Relaxed structures from a DFT study of the fcc Cu(001) / fcc Ir(001) junction

They can include metastable forms and reference structures, such as a clean host or a free molecule. Learned potentials proposed many of the starting structures, and made any amorphous part.

The stack (Cu70Ir45), relaxed in r2SCAN under constraints:
115
Lattice="8.076 0 0 0 8.076 0 0 0 34" pbc="T T F"
Cu 4.038 0 6.5
Cu 1.615 0.808 6.5
Cu 7.268 1.615 6.5
Cu 4.846 2.423 6.5
Cu 2.423 3.23 6.5
Cu 0 4.038 6.5
Cu 5.653 4.846 6.5
Cu 3.23 5.653 6.5
Cu 0.808 6.461 6.5
Cu 6.461 7.268 6.5
Cu 0 0 8.262
Cu 5.653 0.808 8.262
Cu 3.23 1.615 8.262
Cu 0.808 2.423 8.262
Cu 6.461 3.23 8.262
Cu 4.038 4.038 8.262
Cu 1.615 4.846 8.262
Cu 7.268 5.653 8.262
Cu 4.846 6.461 8.262
Cu 2.423 7.268 8.262
Cu 4.038 0 10.024
Cu 1.615 0.808 10.024
Cu 7.268 1.615 10.024
Cu 4.846 2.423 10.024
Cu 2.423 3.23 10.024
Cu 0 4.038 10.024
Cu 5.653 4.846 10.024
Cu 3.23 5.653 10.024
Cu 0.808 6.461 10.024
Cu 6.461 7.268 10.024
Cu 8.064 0.002 11.795
Cu 5.645 0.811 11.785
Cu 3.229 1.603 11.796
Cu 0.807 2.423 11.806
Cu 6.462 3.243 11.796
Cu 4.046 4.034 11.786
Cu 1.628 4.844 11.796
Cu 7.272 5.661 11.785
Cu 4.846 6.461 11.762
Cu 2.42 7.261 11.785
Cu 1.598 0.775 13.547
Cu 7.234 1.631 13.547
Cu 2.456 3.213 13.547
Cu 0.016 4.073 13.547
Cu 5.653 4.887 13.547
Cu 3.273 5.654 13.546
Cu 6.42 7.268 13.547
Cu 4.04 8.034 13.547
Cu 4.846 2.421 13.553
Cu 0.807 6.462 13.553
Cu 0.804 2.424 15.218
Cu 7.963 0.008 15.281
Cu 5.597 0.816 15.319
Cu 3.224 1.501 15.279
Cu 6.466 3.342 15.281
Cu 4.095 4.026 15.315
Cu 1.729 4.842 15.278
Cu 7.279 5.711 15.319
Cu 2.415 7.213 15.314
Cu 4.847 6.458 15.471
Cu 1.361 0.763 16.982
Cu 7.216 1.876 16.991
Cu 4.839 2.417 17.032
Cu 2.468 2.978 16.977
Cu 0.257 4.094 16.984
Cu 0.815 6.466 17.031
Cu 5.987 4.961 17.282
Cu 3.359 5.313 17.282
Cu 6.342 7.597 17.284
Cu 3.704 7.944 17.284
Ir 7.577 1.033 19.248
Ir 2.191 1.095 19.249
Ir 4.881 1.071 19.213
Ir 4.827 3.749 19.216
Ir 7.516 3.723 19.248
Ir 2.131 3.786 19.249
Ir 4.853 6.449 19.17
Ir 7.552 6.419 19.213
Ir 2.154 6.475 19.216
Ir 0.815 2.41 21.085
Ir 3.513 2.417 21.089
Ir 6.193 2.402 21.089
Ir 0.808 5.108 21.088
Ir 3.508 5.116 21.079
Ir 6.187 5.101 21.078
Ir 0.823 7.788 21.089
Ir 3.521 7.794 21.078
Ir 6.2 7.78 21.078
Ir 4.85 1.06 23.049
Ir 4.858 3.757 23.049
Ir 2.165 6.443 23.05
Ir 7.544 6.452 23.05
Ir 2.159 1.056 23.052
Ir 7.54 1.067 23.052
Ir 2.168 3.752 23.052
Ir 7.549 3.762 23.052
Ir 4.854 6.447 23.053
Ir 0.817 2.409 24.984
Ir 3.509 2.409 24.984
Ir 6.201 2.409 24.984
Ir 0.817 5.101 24.984
Ir 3.509 5.101 24.984
Ir 6.201 5.101 24.984
Ir 0.817 7.793 24.984
Ir 3.509 7.793 24.984
Ir 6.201 7.793 24.984
Ir 2.163 1.063 26.922
Ir 4.855 1.063 26.922
Ir 7.547 1.063 26.922
Ir 2.163 3.755 26.922
Ir 4.855 3.755 26.922
Ir 7.547 3.755 26.922
Ir 2.163 6.447 26.922
Ir 4.855 6.447 26.922
Ir 7.547 6.447 26.922

The stack (Cu69Ir45), relaxed in r2SCAN under constraints:
114
Lattice="8.076 0 0 0 8.076 0 0 0 34" pbc="T T F"
Cu 4.038 0 6.5
Cu 1.615 0.808 6.5
Cu 7.268 1.615 6.5
Cu 4.846 2.423 6.5
Cu 2.423 3.23 6.5
Cu 0 4.038 6.5
Cu 5.653 4.846 6.5
Cu 3.23 5.653 6.5
Cu 0.808 6.461 6.5
Cu 6.461 7.268 6.5
Cu 0 0 8.262
Cu 5.653 0.808 8.262
Cu 3.23 1.615 8.262
Cu 0.808 2.423 8.262
Cu 6.461 3.23 8.262
Cu 4.038 4.038 8.262
Cu 1.615 4.846 8.262
Cu 7.268 5.653 8.262
Cu 4.846 6.461 8.262
Cu 2.423 7.268 8.262
Cu 4.038 0 10.024
Cu 1.615 0.808 10.024
Cu 7.268 1.615 10.024
Cu 4.846 2.423 10.024
Cu 2.423 3.23 10.024
Cu 0 4.038 10.024
Cu 5.653 4.846 10.024
Cu 3.23 5.653 10.024
Cu 0.808 6.461 10.024
Cu 6.461 7.268 10.024
Cu 8.053 0.016 11.789
Cu 5.653 0.81 11.797
Cu 3.257 1.601 11.788
Cu 0.823 2.446 11.788
Cu 6.458 3.263 11.787
Cu 4.07 4.038 11.789
Cu 1.614 4.845 11.797
Cu 7.234 5.653 11.787
Cu 4.844 6.43 11.788
Cu 2.409 7.243 11.788
Cu 1.623 0.806 13.493
Cu 7.278 1.721 13.524
Cu 2.525 3.218 13.527
Cu 0.703 6.467 13.524
Cu 4.03 7.975 13.528
Cu 4.898 2.427 13.57
Cu 8.07 4.089 13.563
Cu 3.228 5.599 13.567
Cu 6.408 7.27 13.562
Cu 5.649 4.85 13.697
Cu 8.019 0.234 15.224
Cu 5.666 0.812 15.25
Cu 3.303 1.372 15.248
Cu 1.044 2.48 15.235
Cu 1.604 4.838 15.249
Cu 2.182 7.195 15.237
Cu 6.715 3.315 15.483
Cu 4.103 3.787 15.482
Cu 7.182 5.922 15.482
Cu 4.58 6.394 15.481
Cu 5.45 2.18 17.248
Cu 5.638 4.858 17.222
Cu 0.062 2.025 17.286
Cu 2.789 2.357 17.284
Cu 0.243 4.689 17.258
Cu 2.957 5.038 17.252
Cu 0.385 7.376 17.295
Cu 5.799 7.54 17.262
Cu 3.12 7.697 17.293
Ir 1.594 0.825 19.107
Ir 4.296 0.84 19.14
Ir 6.968 0.808 19.139
Ir 1.579 3.525 19.141
Ir 4.275 3.535 19.118
Ir 6.958 3.503 19.118
Ir 1.61 6.197 19.139
Ir 4.306 6.218 19.12
Ir 6.989 6.186 19.12
Ir 0.253 2.172 20.992
Ir 2.943 2.165 20.992
Ir 5.636 2.174 20.998
Ir 0.243 4.865 20.998
Ir 2.945 4.857 20.998
Ir 5.632 4.861 20.998
Ir 5.629 7.549 20.998
Ir 0.246 7.558 20.991
Ir 2.936 7.55 20.991
Ir 1.595 0.823 22.956
Ir 4.288 0.817 22.959
Ir 6.978 0.829 22.958
Ir 1.6 3.516 22.959
Ir 4.291 3.509 22.961
Ir 6.985 3.52 22.961
Ir 1.589 6.206 22.958
Ir 4.28 6.202 22.96
Ir 6.974 6.213 22.96
Ir 0.249 2.169 24.894
Ir 2.941 2.169 24.894
Ir 5.633 2.169 24.894
Ir 0.249 4.861 24.894
Ir 2.941 4.861 24.894
Ir 5.633 4.861 24.894
Ir 0.249 7.553 24.894
Ir 2.941 7.553 24.894
Ir 5.633 7.553 24.894
Ir 1.595 0.823 26.832
Ir 4.287 0.823 26.832
Ir 6.979 0.823 26.832
Ir 1.595 3.515 26.832
Ir 4.287 3.515 26.832
Ir 6.979 3.515 26.832
Ir 1.595 6.207 26.832
Ir 4.287 6.207 26.832
Ir 6.979 6.207 26.832

The stack (Cu70Ir45), relaxed in r2SCAN under constraints:
115
Lattice="8.076 0 0 0 8.076 0 0 0 34" pbc="T T F"
Cu 4.038 0 6.5
Cu 1.615 0.808 6.5
Cu 7.268 1.615 6.5
Cu 4.846 2.423 6.5
Cu 2.423 3.23 6.5
Cu 0 4.038 6.5
Cu 5.653 4.846 6.5
Cu 3.23 5.653 6.5
Cu 0.808 6.461 6.5
Cu 6.461 7.268 6.5
Cu 0 0 8.262
Cu 5.653 0.808 8.262
Cu 3.23 1.615 8.262
Cu 0.808 2.423 8.262
Cu 6.461 3.23 8.262
Cu 4.038 4.038 8.262
Cu 1.615 4.846 8.262
Cu 7.268 5.653 8.262
Cu 4.846 6.461 8.262
Cu 2.423 7.268 8.262
Cu 4.038 0 10.024
Cu 1.615 0.808 10.024
Cu 7.268 1.615 10.024
Cu 4.846 2.423 10.024
Cu 2.423 3.23 10.024
Cu 0 4.038 10.024
Cu 5.653 4.846 10.024
Cu 3.23 5.653 10.024
Cu 0.808 6.461 10.024
Cu 6.461 7.268 10.024
Cu 0.004 0.003 11.787
Cu 5.665 0.802 11.794
Cu 3.238 1.621 11.795
Cu 0.807 2.431 11.766
Cu 6.461 3.221 11.775
Cu 4.027 4.036 11.797
Cu 1.605 4.853 11.788
Cu 7.267 5.643 11.791
Cu 4.843 6.453 11.805
Cu 2.424 7.28 11.801
Cu 1.609 0.861 13.539
Cu 2.385 3.242 13.55
Cu 5.651 4.794 13.542
Cu 6.485 7.247 13.544
Cu 4.063 0.011 13.555
Cu 7.3 1.632 13.552
Cu 4.869 2.416 13.553
Cu 8.067 4.009 13.558
Cu 3.196 5.658 13.555
Cu 0.794 6.472 13.55
Cu 4.858 6.389 15.23
Cu 0.032 0.032 15.303
Cu 5.763 0.776 15.29
Cu 3.262 1.664 15.281
Cu 3.959 4.016 15.282
Cu 1.533 4.886 15.321
Cu 7.246 5.571 15.301
Cu 2.404 7.383 15.256
Cu 6.461 3.173 15.383
Cu 0.824 2.459 15.453
Cu 3.127 5.852 16.937
Cu 4.212 8.018 16.91
Cu 0.797 6.617 17.041
Cu 6.46 7.016 17.028
Cu 4.864 2.266 17.073
Cu 5.339 4.684 17.118
Cu 2.373 3.555 17.217
Cu 1.996 1.04 17.26
Cu 7.462 1.38 17.287
Cu 7.831 4.079 17.283
Ir 6.276 0.004 19.239
Ir 0.916 2.65 19.171
Ir 3.613 2.658 19.242
Ir 6.293 2.706 19.181
Ir 0.952 5.355 19.213
Ir 6.336 5.402 19.236
Ir 0.892 8.032 19.226
Ir 3.642 5.341 19.256
Ir 3.586 8.044 19.258
Ir 2.251 1.331 21.084
Ir 4.959 1.329 21.088
Ir 7.642 1.34 21.075
Ir 2.261 4.01 21.083
Ir 4.972 4.008 21.087
Ir 7.661 4.016 21.073
Ir 2.261 6.707 21.087
Ir 4.96 6.705 21.086
Ir 7.654 6.714 21.092
Ir 0.919 2.678 23.053
Ir 3.612 2.675 23.051
Ir 6.308 2.667 23.052
Ir 0.914 5.37 23.05
Ir 3.607 5.364 23.052
Ir 6.301 5.356 23.054
Ir 6.31 8.05 23.052
Ir 0.922 8.066 23.052
Ir 3.616 8.061 23.052
Ir 2.266 1.329 24.986
Ir 4.958 1.329 24.986
Ir 7.65 1.329 24.986
Ir 2.266 4.021 24.986
Ir 4.958 4.021 24.986
Ir 7.65 4.021 24.986
Ir 2.266 6.713 24.986
Ir 4.958 6.713 24.986
Ir 7.65 6.713 24.986
Ir 0.92 2.675 26.923
Ir 3.612 2.675 26.923
Ir 6.304 2.675 26.923
Ir 0.92 5.367 26.923
Ir 3.612 5.367 26.923
Ir 6.304 5.367 26.923
Ir 0.92 8.059 26.923
Ir 3.612 8.059 26.923
Ir 6.304 8.059 26.923

The stack (Cu70Ir45), relaxed in r2SCAN under constraints:
115
Lattice="8.076 0 0 0 8.076 0 0 0 34" pbc="T T F"
Cu 4.038 0 6.5
Cu 1.615 0.808 6.5
Cu 7.268 1.615 6.5
Cu 4.846 2.423 6.5
Cu 2.423 3.23 6.5
Cu 0 4.038 6.5
Cu 5.653 4.846 6.5
Cu 3.23 5.653 6.5
Cu 0.808 6.461 6.5
Cu 6.461 7.268 6.5
Cu 0 0 8.262
Cu 5.653 0.808 8.262
Cu 3.23 1.615 8.262
Cu 0.808 2.423 8.262
Cu 6.461 3.23 8.262
Cu 4.038 4.038 8.262
Cu 1.615 4.846 8.262
Cu 7.268 5.653 8.262
Cu 4.846 6.461 8.262
Cu 2.423 7.268 8.262
Cu 4.038 0 10.024
Cu 1.615 0.808 10.024
Cu 7.268 1.615 10.024
Cu 4.846 2.423 10.024
Cu 2.423 3.23 10.024
Cu 0 4.038 10.024
Cu 5.653 4.846 10.024
Cu 3.23 5.653 10.024
Cu 0.808 6.461 10.024
Cu 6.461 7.268 10.024
Cu 8.069 0.002 11.795
Cu 5.649 0.814 11.785
Cu 3.229 1.608 11.795
Cu 0.808 2.423 11.805
Cu 6.462 3.238 11.795
Cu 4.042 4.032 11.785
Cu 1.622 4.844 11.795
Cu 7.275 5.657 11.785
Cu 4.846 6.461 11.762
Cu 2.417 7.265 11.785
Cu 5.65 4.878 13.535
Cu 3.262 5.657 13.536
Cu 6.43 7.266 13.536
Cu 4.042 8.045 13.536
Cu 1.606 0.784 13.553
Cu 7.244 1.624 13.553
Cu 4.845 2.424 13.56
Cu 2.446 3.222 13.553
Cu 0.009 4.062 13.553
Cu 0.808 6.462 13.56
Cu 5.603 0.776 15.312
Cu 3.232 1.539 15.279
Cu 0.807 2.422 15.254
Cu 6.458 3.308 15.278
Cu 4.088 4.073 15.311
Cu 1.693 4.848 15.278
Cu 7.235 5.703 15.311
Cu 2.457 7.22 15.312
Cu 7.998 8.075 15.28
Cu 4.846 6.462 15.427
Cu 1.5 0.75 16.963
Cu 7.208 1.733 16.964
Cu 4.843 2.425 16.974
Cu 2.48 3.117 16.962
Cu 0.115 4.095 16.96
Cu 0.809 6.459 16.973
Cu 5.828 4.905 17.253
Cu 3.289 5.482 17.253
Cu 6.405 7.444 17.252
Cu 3.867 8.022 17.252
Ir 8.056 0.65 19.054
Ir 5.274 1.129 19.119
Ir 2.585 1.596 19.053
Ir 7.109 3.259 19.055
Ir 4.421 3.724 19.119
Ir 1.637 4.206 19.051
Ir 7.586 6.041 19.12
Ir 2.108 6.891 19.116
Ir 4.847 6.464 19.207
Ir 0.81 2.426 20.918
Ir 6.132 5.004 21.033
Ir 3.389 5.181 21.032
Ir 6.304 7.746 21.032
Ir 3.562 7.923 21.033
Ir 6.175 2.386 21.275
Ir 3.519 2.464 21.275
Ir 0.771 5.135 21.276
Ir 0.847 7.79 21.275
Ir 4.847 6.463 23.05
Ir 2.156 1.081 23.088
Ir 4.842 1.056 23.095
Ir 7.542 1.078 23.088
Ir 2.152 3.771 23.088
Ir 4.853 3.794 23.095
Ir 7.538 3.769 23.088
Ir 2.177 6.458 23.097
Ir 7.517 6.468 23.096
Ir 0.809 2.425 25.02
Ir 3.501 2.425 25.02
Ir 6.193 2.425 25.02
Ir 0.809 5.117 25.02
Ir 3.501 5.117 25.02
Ir 6.193 5.117 25.02
Ir 0.809 7.809 25.02
Ir 3.501 7.809 25.02
Ir 6.193 7.809 25.02
Ir 2.155 1.079 26.958
Ir 4.847 1.079 26.958
Ir 7.539 1.079 26.958
Ir 2.155 3.771 26.958
Ir 4.847 3.771 26.958
Ir 7.539 3.771 26.958
Ir 2.155 6.463 26.958
Ir 4.847 6.463 26.958
Ir 7.539 6.463 26.958

The stack (Cu70Ir45), relaxed in r2SCAN under constraints:
115
Lattice="8.076 0 0 0 8.076 0 0 0 34" pbc="T T F"
Cu 4.038 0 6.5
Cu 1.615 0.808 6.5
Cu 7.268 1.615 6.5
Cu 4.846 2.423 6.5
Cu 2.423 3.23 6.5
Cu 0 4.038 6.5
Cu 5.653 4.846 6.5
Cu 3.23 5.653 6.5
Cu 0.808 6.461 6.5
Cu 6.461 7.268 6.5
Cu 0 0 8.262
Cu 5.653 0.808 8.262
Cu 3.23 1.615 8.262
Cu 0.808 2.423 8.262
Cu 6.461 3.23 8.262
Cu 4.038 4.038 8.262
Cu 1.615 4.846 8.262
Cu 7.268 5.653 8.262
Cu 4.846 6.461 8.262
Cu 2.423 7.268 8.262
Cu 4.038 0 10.024
Cu 1.615 0.808 10.024
Cu 7.268 1.615 10.024
Cu 4.846 2.423 10.024
Cu 2.423 3.23 10.024
Cu 0 4.038 10.024
Cu 5.653 4.846 10.024
Cu 3.23 5.653 10.024
Cu 0.808 6.461 10.024
Cu 6.461 7.268 10.024
Cu 8.069 0.01 11.801
Cu 5.653 0.808 11.794
Cu 3.237 1.605 11.8
Cu 0.818 2.429 11.8
Cu 6.466 3.241 11.776
Cu 4.049 4.032 11.775
Cu 1.615 4.845 11.793
Cu 7.258 5.659 11.776
Cu 4.84 6.451 11.776
Cu 2.413 7.262 11.8
Cu 7.267 1.661 13.544
Cu 4.881 2.44 13.544
Cu 2.469 3.232 13.544
Cu 8.06 4.073 13.544
Cu 3.247 5.617 13.543
Cu 0.762 6.458 13.544
Cu 6.425 7.253 13.544
Cu 4.04 8.031 13.544
Cu 1.616 0.807 13.566
Cu 5.652 4.845 13.566
Cu 7.987 0.053 15.252
Cu 5.653 0.811 15.276
Cu 3.32 1.563 15.254
Cu 0.863 2.51 15.254
Cu 1.615 4.844 15.276
Cu 2.372 7.177 15.253
Cu 6.509 3.291 15.378
Cu 4.097 3.99 15.38
Cu 7.206 5.7 15.374
Cu 4.798 6.401 15.376
Cu 1.617 0.8 16.814
Cu 7.505 1.812 17.079
Cu 2.618 2.993 17.082
Cu 0.611 6.684 17.071
Cu 3.813 7.881 17.075
Cu 5.065 2.219 17.173
Cu 0.203 4.249 17.164
Cu 3.016 5.436 17.173
Cu 6.252 7.482 17.164
Cu 5.649 4.854 17.284
Ir 1.605 0.82 19.245
Ir 4.262 3.536 19.181
Ir 6.966 3.472 19.181
Ir 4.324 6.24 19.183
Ir 7.028 6.177 19.183
Ir 4.306 0.84 19.255
Ir 6.98 0.796 19.256
Ir 1.586 3.52 19.256
Ir 1.627 6.195 19.257
Ir 0.259 2.173 21.083
Ir 2.96 2.166 21.083
Ir 5.643 2.179 21.085
Ir 0.246 4.857 21.086
Ir 2.967 4.857 21.085
Ir 5.645 4.856 21.064
Ir 0.252 7.548 21.083
Ir 2.953 7.541 21.083
Ir 5.644 7.535 21.085
Ir 1.606 0.819 23.049
Ir 4.301 0.81 23.048
Ir 6.987 0.828 23.049
Ir 1.615 3.514 23.049
Ir 4.306 3.505 23.05
Ir 6.996 3.519 23.05
Ir 1.598 6.2 23.049
Ir 4.293 6.195 23.05
Ir 6.982 6.209 23.05
Ir 0.26 2.165 24.983
Ir 2.952 2.165 24.983
Ir 5.644 2.165 24.983
Ir 0.26 4.857 24.983
Ir 2.952 4.857 24.983
Ir 5.644 4.857 24.983
Ir 0.26 7.549 24.983
Ir 2.952 7.549 24.983
Ir 5.644 7.549 24.983
Ir 1.606 0.819 26.92
Ir 4.298 0.819 26.92
Ir 6.99 0.819 26.92
Ir 1.606 3.511 26.92
Ir 4.298 3.511 26.92
Ir 6.99 3.511 26.92
Ir 1.606 6.203 26.92
Ir 4.298 6.203 26.92
Ir 6.99 6.203 26.92

The stack (Cu71Ir45), relaxed in r2SCAN under constraints:
116
Lattice="8.076 0 0 0 8.076 0 0 0 34" pbc="T T F"
Cu 4.038 0 6.5
Cu 1.615 0.808 6.5
Cu 7.268 1.615 6.5
Cu 4.846 2.423 6.5
Cu 2.423 3.23 6.5
Cu 0 4.038 6.5
Cu 5.653 4.846 6.5
Cu 3.23 5.653 6.5
Cu 0.808 6.461 6.5
Cu 6.461 7.268 6.5
Cu 0 0 8.262
Cu 5.653 0.808 8.262
Cu 3.23 1.615 8.262
Cu 0.808 2.423 8.262
Cu 6.461 3.23 8.262
Cu 4.038 4.038 8.262
Cu 1.615 4.846 8.262
Cu 7.268 5.653 8.262
Cu 4.846 6.461 8.262
Cu 2.423 7.268 8.262
Cu 4.038 0 10.024
Cu 1.615 0.808 10.024
Cu 7.268 1.615 10.024
Cu 4.846 2.423 10.024
Cu 2.423 3.23 10.024
Cu 0 4.038 10.024
Cu 5.653 4.846 10.024
Cu 3.23 5.653 10.024
Cu 0.808 6.461 10.024
Cu 6.461 7.268 10.024
Cu 0.019 0.014 11.779
Cu 5.67 0.795 11.77
Cu 3.214 1.628 11.77
Cu 0.788 2.409 11.779
Cu 6.461 3.208 11.779
Cu 4.034 4.037 11.824
Cu 1.598 4.844 11.796
Cu 7.285 5.655 11.796
Cu 4.851 6.462 11.824
Cu 2.423 7.291 11.779
Cu 4.009 0.076 13.521
Cu 4.874 2.348 13.523
Cu 2.357 3.192 13.534
Cu 5.716 4.815 13.534
Cu 3.168 5.682 13.533
Cu 6.527 7.307 13.535
Cu 1.599 0.848 13.614
Cu 7.283 1.576 13.615
Cu 8.038 3.97 13.553
Cu 0.846 6.529 13.552
Cu 4.051 3.969 15.066
Cu 4.832 6.529 15.063
Cu 1.501 4.799 15.228
Cu 7.385 5.701 15.229
Cu 5.669 0.695 15.422
Cu 3.214 1.726 15.42
Cu 6.366 3.07 15.389
Cu 2.516 7.428 15.386
Cu 0.709 2.433 15.501
Cu 0.099 8.068 15.501
Cu 5.675 5.07 16.631
Cu 3.21 5.434 16.631
Cu 1.74 1.081 17.371
Cu 7.144 1.346 17.371
Cu 1.815 3.657 17.431
Cu 7.49 3.868 17.399
Cu 1.394 6.636 17.399
Cu 7.069 6.846 17.43
Cu 4.442 1.216 17.503
Cu 4.314 3.511 17.492
Cu 4.57 6.997 17.486
Ir 0.415 2.537 19.333
Ir 5.813 2.554 19.33
Ir 0.404 5.252 19.317
Ir 3.082 5.253 19.252
Ir 5.801 5.25 19.252
Ir 3.071 7.949 19.329
Ir 0.393 7.967 19.333
Ir 3.069 2.514 19.367
Ir 5.814 7.99 19.366
Ir 1.742 1.204 21.229
Ir 4.442 1.214 21.205
Ir 7.142 1.224 21.229
Ir 1.751 3.917 21.179
Ir 4.439 3.92 21.159
Ir 7.127 3.911 21.179
Ir 1.756 6.593 21.179
Ir 4.444 6.584 21.158
Ir 7.133 6.587 21.179
Ir 5.788 5.25 23.149
Ir 3.095 5.254 23.149
Ir 0.405 2.573 23.157
Ir 3.096 2.569 23.154
Ir 5.779 2.563 23.153
Ir 0.404 5.252 23.157
Ir 0.402 7.931 23.158
Ir 3.104 7.941 23.153
Ir 5.788 7.935 23.154
Ir 1.75 1.214 25.089
Ir 4.442 1.214 25.089
Ir 7.134 1.214 25.089
Ir 1.75 3.906 25.089
Ir 4.442 3.906 25.089
Ir 7.134 3.906 25.089
Ir 1.75 6.598 25.089
Ir 4.442 6.598 25.089
Ir 7.134 6.598 25.089
Ir 0.403 2.56 27.026
Ir 3.095 2.56 27.026
Ir 5.788 2.56 27.026
Ir 0.403 5.252 27.026
Ir 3.095 5.252 27.026
Ir 5.788 5.252 27.026
Ir 0.403 7.945 27.026
Ir 3.095 7.945 27.026
Ir 5.788 7.945 27.026

The stack (Cu68Ir45), relaxed in r2SCAN under constraints:
113
Lattice="8.076 0 0 0 8.076 0 0 0 34" pbc="T T F"
Cu 4.038 0 6.5
Cu 1.615 0.808 6.5
Cu 7.268 1.615 6.5
Cu 4.846 2.423 6.5
Cu 2.423 3.23 6.5
Cu 0 4.038 6.5
Cu 5.653 4.846 6.5
Cu 3.23 5.653 6.5
Cu 0.808 6.461 6.5
Cu 6.461 7.268 6.5
Cu 0 0 8.262
Cu 5.653 0.808 8.262
Cu 3.23 1.615 8.262
Cu 0.808 2.423 8.262
Cu 6.461 3.23 8.262
Cu 4.038 4.038 8.262
Cu 1.615 4.846 8.262
Cu 7.268 5.653 8.262
Cu 4.846 6.461 8.262
Cu 2.423 7.268 8.262
Cu 4.038 0 10.024
Cu 1.615 0.808 10.024
Cu 7.268 1.615 10.024
Cu 4.846 2.423 10.024
Cu 2.423 3.23 10.024
Cu 0 4.038 10.024
Cu 5.653 4.846 10.024
Cu 3.23 5.653 10.024
Cu 0.808 6.461 10.024
Cu 6.461 7.268 10.024
Cu 8.059 0.016 11.761
Cu 5.661 0.883 11.775
Cu 3.273 1.603 11.793
Cu 0.892 2.422 11.776
Cu 6.471 3.274 11.813
Cu 1.622 4.809 11.79
Cu 7.186 5.671 11.774
Cu 4.806 6.452 11.808
Cu 2.412 7.18 11.77
Cu 4.043 4.023 11.913
Cu 1.667 0.586 13.484
Cu 7.518 1.715 13.537
Cu 0.033 4.078 13.493
Cu 0.586 6.432 13.488
Cu 6.381 7.517 13.538
Cu 4.011 8.053 13.489
Cu 5.104 2.442 13.71
Cu 2.511 2.939 13.719
Cu 5.604 5.066 13.71
Cu 2.974 5.541 13.721
Cu 6.735 3.739 15.436
Cu 4.071 3.98 15.407
Cu 4.303 6.646 15.439
Cu 3.912 1.299 15.494
Cu 1.395 4.138 15.494
Cu 6.951 6.427 15.504
Cu 1.585 6.789 15.544
Cu 6.589 1.113 15.563
Cu 1.271 1.435 15.589
Cu 5.364 2.597 17.133
Cu 2.722 2.692 17.137
Cu 5.465 5.24 17.118
Cu 2.815 5.339 17.125
Cu 0.04 7.977 17.125
Cu 8.064 2.65 17.165
Cu 0.083 5.274 17.175
Cu 5.403 7.935 17.172
Cu 2.779 8.032 17.169
Ir 1.39 1.274 18.955
Ir 4.082 1.274 18.977
Ir 6.768 1.264 18.96
Ir 1.399 3.964 18.978
Ir 4.087 3.963 18.983
Ir 6.768 3.957 18.982
Ir 4.09 6.642 18.983
Ir 6.777 6.642 18.968
Ir 1.401 6.652 18.963
Ir 0.05 2.61 20.838
Ir 2.738 2.608 20.845
Ir 5.434 2.613 20.848
Ir 0.046 5.307 20.843
Ir 2.734 5.304 20.85
Ir 0.047 7.998 20.833
Ir 2.736 7.996 20.839
Ir 5.433 8 20.842
Ir 5.431 5.309 20.853
Ir 1.393 1.265 22.806
Ir 4.086 1.266 22.808
Ir 6.779 1.269 22.806
Ir 1.391 3.957 22.808
Ir 4.084 3.959 22.807
Ir 6.778 3.961 22.808
Ir 1.39 6.651 22.807
Ir 4.082 6.654 22.808
Ir 6.776 6.655 22.807
Ir 0.046 2.615 24.743
Ir 2.738 2.615 24.743
Ir 5.43 2.615 24.743
Ir 0.046 5.307 24.743
Ir 2.738 5.307 24.743
Ir 5.43 5.307 24.743
Ir 0.046 7.999 24.743
Ir 2.738 7.999 24.743
Ir 5.43 7.999 24.743
Ir 1.392 1.269 26.681
Ir 4.084 1.269 26.681
Ir 6.776 1.269 26.681
Ir 1.392 3.961 26.681
Ir 4.084 3.961 26.681
Ir 6.776 3.961 26.681
Ir 1.392 6.653 26.681
Ir 4.084 6.653 26.681
Ir 6.776 6.653 26.681

One of the parted halves (Cu70), relaxed in r2SCAN with the first 30 atoms held:
70
Lattice="8.076 0 0 0 8.076 0 0 0 34" pbc="T T F"
Cu 4.038 0 6.5
Cu 1.615 0.808 6.5
Cu 7.268 1.615 6.5
Cu 4.846 2.423 6.5
Cu 2.423 3.23 6.5
Cu 0 4.038 6.5
Cu 5.653 4.846 6.5
Cu 3.23 5.653 6.5
Cu 0.808 6.461 6.5
Cu 6.461 7.268 6.5
Cu 0 0 8.262
Cu 5.653 0.808 8.262
Cu 3.23 1.615 8.262
Cu 0.808 2.423 8.262
Cu 6.461 3.23 8.262
Cu 4.038 4.038 8.262
Cu 1.615 4.846 8.262
Cu 7.268 5.653 8.262
Cu 4.846 6.461 8.262
Cu 2.423 7.268 8.262
Cu 4.038 0 10.024
Cu 1.615 0.808 10.024
Cu 7.268 1.615 10.024
Cu 4.846 2.423 10.024
Cu 2.423 3.23 10.024
Cu 0 4.038 10.024
Cu 5.653 4.846 10.024
Cu 3.23 5.653 10.024
Cu 0.808 6.461 10.024
Cu 6.461 7.268 10.024
Cu 8.074 -0.001 11.793
Cu 5.651 0.805 11.793
Cu 3.228 1.614 11.792
Cu 0.806 2.424 11.793
Cu 6.457 3.23 11.792
Cu 4.034 4.037 11.793
Cu 1.613 4.847 11.792
Cu 7.266 5.653 11.792
Cu 4.843 6.459 11.794
Cu 2.421 7.268 11.793
Cu 1.611 0.807 13.559
Cu 7.264 1.614 13.559
Cu 4.843 2.422 13.559
Cu 2.421 3.228 13.56
Cu 8.073 4.039 13.558
Cu 5.649 4.844 13.559
Cu 3.226 5.651 13.559
Cu 0.804 6.46 13.558
Cu 6.458 7.265 13.561
Cu 4.034 8.075 13.559
Cu 5.65 0.805 15.333
Cu 3.226 1.612 15.334
Cu 0.803 2.423 15.334
Cu 6.458 3.229 15.334
Cu 4.036 4.035 15.334
Cu 1.614 4.845 15.333
Cu 7.265 5.65 15.335
Cu 4.842 6.458 15.334
Cu 2.418 7.267 15.333
Cu 8.071 8.074 15.333
Cu 1.609 0.805 17.039
Cu 7.264 1.613 17.041
Cu 4.842 2.42 17.041
Cu 2.421 3.229 17.041
Cu 8.075 4.036 17.04
Cu 5.649 4.843 17.042
Cu 3.227 5.651 17.041
Cu 0.804 6.459 17.042
Cu 6.457 7.265 17.043
Cu 4.034 8.074 17.041
